Relaxed surfaces of Y2Ca9O12 (C2/m)

Miller indices refer to the conventional cell with roughly a = 16.6 Å, b = 6.8 Å, c = 11.8 Å, beta = 90.1°. A slab's termination, or an adsorbate's site, needn't be the most stable one. Unless it was free, the lattice is the bulk crystal's, which may come from another functional.

A (10-1) slab (54 Ca, 72 O and 12 Y atoms), relaxed in r2SCAN with the first 46 atoms held:
138
Lattice="6.8093 0 0 0 20.322 0 0 0 27.534" pbc="T T F"
O 3.405 1.666 12.446
Ca 1.589 6.78 12.503
Ca 5.22 6.78 12.503
O 3.405 18.607 12.47
O 3.405 5.035 12.585
O 3.405 8.469 12.572
Ca 1.65 10.106 12.627
Ca 5.16 10.106 12.627
O 0 11.832 12.615
O 3.405 11.876 12.631
O 0 1.716 12.724
Ca 1.702 3.376 12.655
Ca 5.107 3.376 12.655
Ca 1.702 13.537 12.655
Ca 5.107 13.537 12.655
O 0 15.198 12.678
O 3.405 15.241 12.695
Ca 1.755 16.967 12.682
Ca 5.054 16.967 12.682
O 0 18.604 12.737
O 0 8.466 12.84
Ca 1.816 20.293 12.807
Ca 4.994 20.293 12.807
O 0 5.086 12.864
Y 0 1.701 15.046
Ca 3.405 4.996 15.017
Ca 3.405 8.442 15.022
Ca 0 11.803 15.024
O 1.692 13.559 15.036
O 5.118 13.559 15.036
Y 0 15.155 15.045
O 1.523 16.785 15.048
O 5.287 16.785 15.048
O 1.523 3.51 15.057
O 5.287 3.51 15.057
Y 0 5.139 15.06
O 1.692 6.736 15.069
O 5.118 6.736 15.069
Ca 0 8.492 15.081
O 1.734 10.147 15.052
O 5.075 10.147 15.052
Ca 3.405 11.853 15.083
Ca 3.405 15.298 15.088
Y 0 18.594 15.059
O 1.394 20.308 15.052
O 5.416 20.308 15.052
O 0 5.051 7.643
O 0 8.488 7.653
O 3.405 1.626 7.935
O 0 1.679 7.941
Ca 1.633 3.442 7.899
Ca 5.176 3.442 7.899
Ca 1.634 10.077 7.895
Ca 5.175 10.077 7.895
O 0 11.858 7.936
Ca 1.686 13.553 7.875
Ca 5.123 13.553 7.875
O 0 15.225 7.923
O 3.405 15.236 7.927
Ca 1.697 16.938 7.892
Ca 5.112 16.938 7.892
O 0 18.615 7.928
O 3.405 18.604 7.875
Ca 1.681 20.316 7.858
Ca 5.129 20.316 7.858
O 3.405 5.031 8.022
Ca 1.561 6.754 8.006
Ca 5.248 6.754 8.006
O 3.405 8.516 8.015
O 3.405 11.912 7.99
O 1.71 0.01 10.22
O 5.099 0.01 10.22
Y 3.405 1.62 10.227
O 1.871 3.244 10.243
O 4.939 3.244 10.243
Y 3.405 5.051 10.25
Y 3.405 8.455 10.241
Ca 0 11.745 10.248
Y 3.405 11.895 10.239
O 1.685 16.915 10.246
O 5.125 16.915 10.246
Ca 3.405 18.607 10.223
Ca 0 1.764 10.283
O 1.994 6.766 10.255
O 4.815 6.766 10.255
O 1.878 10.298 10.253
O 4.932 10.298 10.253
O 1.735 13.524 10.254
O 5.074 13.524 10.254
Ca 0 15.248 10.27
Ca 3.405 15.285 10.261
Ca 0 18.662 10.295
O 0 15.216 17.229
O 0 11.817 17.256
Ca 1.807 20.318 17.309
Ca 5.002 20.318 17.309
O 0 1.693 17.369
Ca 1.763 3.315 17.415
Ca 5.046 3.315 17.415
O 0 5.096 17.43
O 3.405 5.052 17.44
O 0 18.578 17.387
Ca 1.694 6.748 17.451
Ca 5.116 6.748 17.451
O 3.405 8.396 17.513
O 0 8.462 17.508
Ca 1.647 10.207 17.484
Ca 5.162 10.207 17.484
Ca 1.7 16.913 17.462
Ca 5.109 16.913 17.462
O 3.405 11.813 17.574
Ca 1.579 13.524 17.627
Ca 5.23 13.524 17.627
O 3.405 15.262 17.557
O 3.405 1.686 17.653
O 3.405 18.653 17.661
Ca 0 1.622 19.744
Y 3.405 8.367 19.749
O 1.683 3.382 19.779
O 5.126 3.382 19.779
Ca 0 5.039 19.796
Ca 3.405 4.993 19.796
O 1.74 6.749 19.798
O 5.069 6.749 19.798
O 1.911 9.937 19.781
O 4.898 9.937 19.781
Y 3.405 11.86 19.847
O 2.062 13.531 19.787
O 4.747 13.531 19.787
Y 3.405 15.233 19.832
O 1.907 17.103 19.775
O 4.903 17.103 19.775
Ca 0 18.477 19.799
Y 3.405 18.702 19.798
O 1.705 20.296 19.797
O 5.105 20.296 19.797
Ca 3.405 1.703 19.861
Ca 0 8.604 19.854

A (010) slab (54 Ca, 72 O and 12 Y atoms), relaxed in r2SCAN:
138
Lattice="11.7368 0 0 0.0237 16.6068 0 0 0 25.7405" pbc="T T F"
Ca 0.358 12.587 7.762
Ca 3.973 15.365 7.84
Ca 7.602 1.408 7.929
O 9.425 2.605 7.933
Ca 2.483 9.585 7.868
O 4.174 11.011 7.92
Ca 6.118 12.334 7.868
O 7.945 13.685 7.929
O 2.108 13.842 7.877
Ca 9.688 15.168 7.906
O 11.53 16.361 7.854
O 5.748 0.034 7.964
O 1.296 11.099 9.006
Y 10.963 1.542 9.088
O 10.91 13.694 9.261
O 4.938 13.781 9.269
Y 1.042 15.347 9.309
Y 8.875 4.104 9.416
Y 3.108 12.446 9.361
Ca 6.854 15.213 9.442
O 8.779 16.551 9.394
O 3.159 8.572 9.54
O 2.987 16.446 9.503
Ca 4.869 1.325 9.611
O 6.823 2.652 9.567
O 1.011 2.754 9.605
Ca 2.789 4.259 9.593
O 10.522 5.333 9.635
O 4.743 5.481 9.635
Ca 6.672 6.827 9.631
O 8.344 8.137 9.566
Ca 5.062 9.761 9.636
O 6.864 11.232 9.599
Ca 8.819 12.441 9.582
O 11.713 0.037 10.676
Ca 9.889 7.065 10.775
O 9.714 2.829 10.911
O 2.043 13.674 10.904
Ca 7.894 9.647 11.049
Ca 5.849 4.122 11.111
Ca 11.69 4.14 11.129
O 7.766 5.453 11.095
Ca 3.821 6.947 11.084
Ca 1.85 9.62 11.078
O 3.922 11.169 11.143
Ca 7.931 1.4 11.216
O 3.856 2.799 11.155
O 5.828 8.301 11.235
Ca 5.881 12.512 11.224
Ca 11.745 12.571 11.21
O 7.868 13.83 11.202
O 5.847 16.562 11.177
Ca 1.791 1.347 11.254
O 2.006 5.47 11.347
O 9.771 11.241 11.331
Ca 3.817 15.264 11.275
Ca 9.925 15.474 11.278
O 11.744 8.374 11.44
O 3.062 0.087 12.87
Ca 4.923 1.39 12.87
O 6.903 2.734 12.87
O 1.181 2.872 12.87
Y 2.966 4.134 12.87
Ca 8.876 4.188 12.87
O 4.87 5.496 12.87
O 10.826 5.555 12.87
Y 0.881 6.892 12.87
Ca 6.91 6.913 12.87
O 2.824 8.341 12.87
O 8.84 8.456 12.87
Ca 4.856 9.66 12.87
Y 10.713 9.686 12.87
O 0.913 11.146 12.87
O 6.841 11.199 12.87
Ca 2.877 12.488 12.87
Y 8.776 12.53 12.87
O 4.839 13.85 12.87
O 10.627 13.809 12.87
Ca 6.829 15.284 12.87
O 8.714 16.52 12.87
O 11.744 8.374 14.301
O 2.006 5.47 14.394
O 9.771 11.241 14.409
Ca 1.791 1.347 14.487
Ca 7.931 1.4 14.524
O 5.828 8.301 14.505
Ca 5.881 12.512 14.516
Ca 11.745 12.571 14.53
O 7.868 13.83 14.538
Ca 3.817 15.264 14.466
Ca 9.925 15.474 14.463
O 3.856 2.799 14.585
Ca 5.849 4.122 14.63
Ca 11.69 4.14 14.611
O 7.766 5.453 14.646
O 3.922 11.169 14.597
O 5.847 16.562 14.563
Ca 3.821 6.947 14.657
Ca 1.85 9.62 14.663
Ca 7.894 9.647 14.692
O 9.714 2.829 14.83
O 2.043 13.674 14.836
Ca 9.889 7.065 14.965
O 11.713 0.037 15.064
Ca 4.869 1.325 16.13
O 1.011 2.754 16.135
Ca 2.789 4.259 16.148
O 10.522 5.333 16.105
O 4.743 5.481 16.105
Ca 6.672 6.827 16.109
Ca 5.062 9.761 16.105
O 6.864 11.232 16.142
O 6.823 2.652 16.173
O 8.344 8.137 16.175
O 3.159 8.572 16.2
Ca 8.819 12.441 16.159
O 2.987 16.446 16.238
Y 8.875 4.104 16.325
Ca 6.854 15.213 16.299
O 8.779 16.551 16.346
Y 3.108 12.446 16.379
Y 1.042 15.347 16.432
O 10.91 13.694 16.48
O 4.938 13.781 16.471
Y 10.963 1.542 16.653
O 1.296 11.099 16.734
O 5.748 0.034 17.777
Ca 7.602 1.408 17.812
O 9.425 2.605 17.808
O 4.174 11.011 17.821
O 7.945 13.685 17.811
Ca 9.688 15.168 17.834
Ca 2.483 9.585 17.873
Ca 6.118 12.334 17.873
O 2.108 13.842 17.863
Ca 3.973 15.365 17.901
O 11.53 16.361 17.887
Ca 0.358 12.587 17.979

A (111) slab (36 Ca, 48 O and 8 Y atoms), relaxed in r2SCAN with the first 34 atoms held:
92
Lattice="8.9743 0 0 2.5678 13.3239 0 0 0 26.3148" pbc="T T F"
Ca 6.387 4.767 11.232
Ca 5.779 1.491 11.278
Ca 7.063 8.153 11.278
Ca 7.739 11.539 11.323
O 5.151 6.757 11.726
O 3.842 0.201 11.772
O 5.803 10.116 11.759
O 4.528 3.438 11.962
Ca 3.215 5.42 12.131
Y 2.59 2.106 12.213
Ca 3.841 8.729 12.176
Ca 4.36 12.167 12.315
O 0.763 0.881 12.414
O 2.663 10.583 12.624
O 1.342 4.013 12.656
O 1.918 7.394 12.691
Ca 8.986 6.019 13.115
Ca 9.659 9.441 13.114
Ca 8.388 2.549 13.2
O 6.313 1.537 13.64
O 7.023 4.69 13.588
O 7.659 8.028 13.577
O 8.169 11.22 13.661
Y 6.362 9.96 14.011
Ca 4.487 0 14.052
Y 5.18 3.364 14.094
Ca 5.771 6.662 14.052
O 3.373 2.104 14.444
O 3.883 5.296 14.528
O 4.519 8.634 14.517
O 5.229 11.787 14.465
Ca 3.154 10.775 14.905
Ca 1.883 3.883 14.991
Ca 2.556 7.305 14.99
Ca 1.626 5.714 7.75
O 8.834 4.576 8.185
O 9.429 7.505 8.159
O 8.025 1.091 8.31
O 9.935 11.043 8.268
Ca 6.893 2.974 8.526
Ca 8.362 9.638 8.508
Y 9.011 12.948 8.492
Y 7.634 6.343 8.664
O 5.198 1.422 9.05
O 5.903 5.115 9.04
O 6.42 8.246 9.057
O 7.023 11.633 9.079
Ca 3.252 0.362 9.412
Ca 4.493 6.902 9.485
Ca 5.14 10.319 9.487
O 2.466 5.729 9.826
O 3.342 8.861 10
O 3.905 12.267 10.042
O 1.868 2.109 10.145
Y 8.999 0.807 10.227
Ca 10.959 10.866 10.238
Ca 9.69 4.081 10.252
Ca 10.322 7.671 10.294
O 9.602 12.878 10.617
O 8.283 6.182 10.839
O 7.708 2.831 10.875
O 8.953 9.496 10.892
O 8.894 2.751 15.543
O 9.625 5.902 15.49
O 10.182 9.271 15.543
Ca 7.214 1.073 15.719
O 10.764 12.401 15.802
Ca 7.722 4.589 15.902
Ca 8.341 7.923 15.926
Y 8.894 11.219 16.085
O 6.967 9.857 16.244
O 7.647 13.138 16.271
O 5.727 3.205 16.525
O 6.384 6.562 16.639
Ca 3.753 1.7 16.682
Ca 5.666 11.886 16.733
Ca 4.41 5.192 16.773
Ca 5.023 8.604 16.773
O 2.622 3.776 17.232
O 3.236 7.115 17.258
O 3.831 10.521 17.27
O 1.997 0.392 17.555
Ca 0.817 2.325 17.585
Ca 1.39 5.718 17.68
Ca 1.852 9.076 17.793
Y 2.539 12.419 17.782
O 7.966 1.117 18.068
O 9.129 7.519 18.126
O 9.876 11.037 18.064
O 8.243 4.429 18.302
Ca 6.772 2.784 18.463
Ca 7.422 6.448 18.623

A (20-1) slab (36 Ca, 48 O and 8 Y atoms), relaxed in r2SCAN with the first 34 atoms held:
92
Lattice="6.8093 0 0 3.4047 14.3674 0 0 0 28.8662" pbc="T T F"
O 1.692 1.578 12.196
O 5.118 1.578 12.196
Ca 5.22 8.815 12.321
Ca 8.398 8.815 12.321
O 6.809 7.112 12.566
Y 6.809 0.071 12.72
Ca 6.809 14.289 12.727
O 3.405 7.199 12.82
Ca 1.65 5.637 13.314
Ca 5.16 5.637 13.314
O 4.927 12.901 13.261
O 8.691 12.901 13.261
O 3.405 3.968 13.901
O 6.809 4.015 13.902
Y 3.405 11.192 13.854
Ca 1.702 2.395 14.433
Ca 5.107 2.395 14.433
O 4.798 9.578 14.433
O 8.82 9.578 14.433
O 3.405 0.774 14.964
O 6.809 0.821 14.965
Y 3.405 7.965 15.012
O 1.882 6.255 15.605
O 4.927 6.255 15.605
Ca 5.16 13.519 15.552
Ca 8.459 13.519 15.552
O 3.405 11.958 16.046
Y 3.405 4.718 16.146
Ca 6.809 4.867 16.139
O 6.809 12.044 16.3
Ca 5.22 10.342 16.545
Ca 8.398 10.342 16.545
O 1.713 3.211 16.671
O 5.096 3.211 16.671
Ca 1.724 6.695 7.668
O 3.369 0.133 7.971
O 3.276 5.445 8.34
O 6.964 5.418 8.296
Y 6.798 12.529 8.349
Ca 5.092 4.081 8.737
Ca 1.721 3.853 8.886
O 5.262 11.03 8.869
O 8.322 11.028 8.878
O 6.798 2.369 9.386
Ca 3.401 9.729 9.393
Y 6.752 9.471 9.45
Ca 5.024 0.878 9.637
O 3.445 2.519 9.559
O 8.496 8 9.563
Ca 1.786 0.814 9.678
O 5.07 8.141 10.015
Ca 6.774 6.317 10.418
Ca 3.444 6.413 10.432
O 6.794 13.369 10.478
O 3.421 13.641 10.62
O 5.105 4.831 11.027
O 1.696 4.805 11.085
Ca 5.073 11.997 11.09
Ca 8.535 12.003 11.076
O 6.84 10.244 11.404
Ca 3.413 3.217 11.648
Ca 6.795 3.202 11.564
O 3.378 10.416 11.654
Ca 6.818 1.572 17.219
O 3.378 8.74 17.212
Ca 3.391 1.587 17.303
O 6.84 8.912 17.462
Ca 1.725 7.153 17.791
Ca 5.073 7.16 17.776
O 5.105 14.326 17.839
O 8.505 14.352 17.781
O 3.421 5.516 18.247
O 6.794 5.787 18.388
Ca 3.444 12.743 18.434
Ca 6.774 12.84 18.448
O 5.07 11.016 18.851
Ca 1.619 3.911 19.23
Ca 5.191 3.975 19.188
O 6.849 2.27 19.307
O 8.496 11.156 19.303
Y 6.752 9.685 19.416
O 3.394 2.42 19.48
Ca 3.401 9.427 19.473
Ca 5.126 0.936 19.98
O 5.262 8.126 19.997
O 8.322 8.128 19.988
Ca 1.687 0.708 20.13
Y 6.798 6.627 20.517
O 3.276 13.711 20.526
O 6.964 13.738 20.571
O 6.774 4.656 20.895
Ca 8.534 12.461 21.198
